Relaxed structures: RbKMgSnTe4

The Mg and Sn atoms of RbKMgSnTe4 were arranged in different patterns on the sites that they share. All patterns used one cell of 16 atoms with 4 of these sites, and the atoms and the lattice relaxed.

RbKMgSnTe4 (I222), relaxed in HSE06 (VASP):
{"group": "I222", "cell": {"a": 7.356, "b": 8.859, "c": 8.893}, "sites": [["K", "2c", 0, 0, 0.5], ["Mg", "2a", 0, 0, 0], ["Rb", "2d", 0, 0.5, 0], ["Sn", "2b", 0, 0.5, 0.5], ["Te", "8k", 0.2414, 0.3303, 0.3321]]}

RbKMgSnTe4 (P422), relaxed in PBEsol (GPAW):
{"group": "P422", "cell": {"a": 8.636, "c": 7.268}, "sites": [["K", "1a", 0, 0, 0], ["K", "1d", 0.5, 0.5, 0.5], ["Mg", "2e", 0, 0.5, 0], ["Rb", "1b", 0, 0, 0.5], ["Rb", "1c", 0.5, 0.5, 0], ["Sn", "2f", 0, 0.5, 0.5], ["Te", "8p", 0.1753, 0.3256, 0.2541]]}

RbKMgSnTe4 (P422), relaxed in r2SCAN (VASP):
{"group": "P422", "cell": {"a": 8.847, "c": 7.366}, "sites": [["K", "1a", 0, 0, 0], ["K", "1d", 0.5, 0.5, 0.5], ["Mg", "2e", 0, 0.5, 0], ["Rb", "1b", 0, 0, 0.5], ["Rb", "1c", 0.5, 0.5, 0], ["Sn", "2f", 0, 0.5, 0.5], ["Te", "8p", 0.17, 0.3308, 0.2541]]}

RbKMgSnTe4 (P4222), unstable to distortion according to a learned potential, relaxed in PBEsol (GPAW):
{"group": "P4_222", "cell": {"a": 8.594, "c": 7.119}, "sites": [["K", "2c", 0, 0.5, 0], ["Mg", "2a", 0, 0, 0], ["Rb", "2d", 0, 0.5, 0.5], ["Sn", "2b", 0.5, 0.5, 0], ["Te", "4n", 0.3205, 0.3205, 0.25], ["Te", "4o", 0.1823, 0.1823, 0.75]]}

RbKMgSnTe4 (P4222), unstable to distortion according to a learned potential, relaxed in r2SCAN (VASP):
{"group": "P4_222", "cell": {"a": 8.776, "c": 7.235}, "sites": [["K", "2c", 0, 0.5, 0], ["Mg", "2a", 0, 0, 0], ["Rb", "2d", 0, 0.5, 0.5], ["Sn", "2b", 0.5, 0.5, 0], ["Te", "4n", 0.3257, 0.3257, 0.25], ["Te", "4o", 0.1773, 0.1773, 0.75]]}

RbKMgSnTe4 (P4222), unstable to distortion according to a learned potential, relaxed in LDA (VASP):
{"group": "P4_222", "cell": {"a": 8.467, "c": 7.055}, "sites": [["K", "2c", 0, 0.5, 0], ["Mg", "2a", 0, 0, 0], ["Rb", "2d", 0, 0.5, 0.5], ["Sn", "2b", 0.5, 0.5, 0], ["Te", "4n", 0.3175, 0.3175, 0.25], ["Te", "4o", 0.1834, 0.1834, 0.75]]}
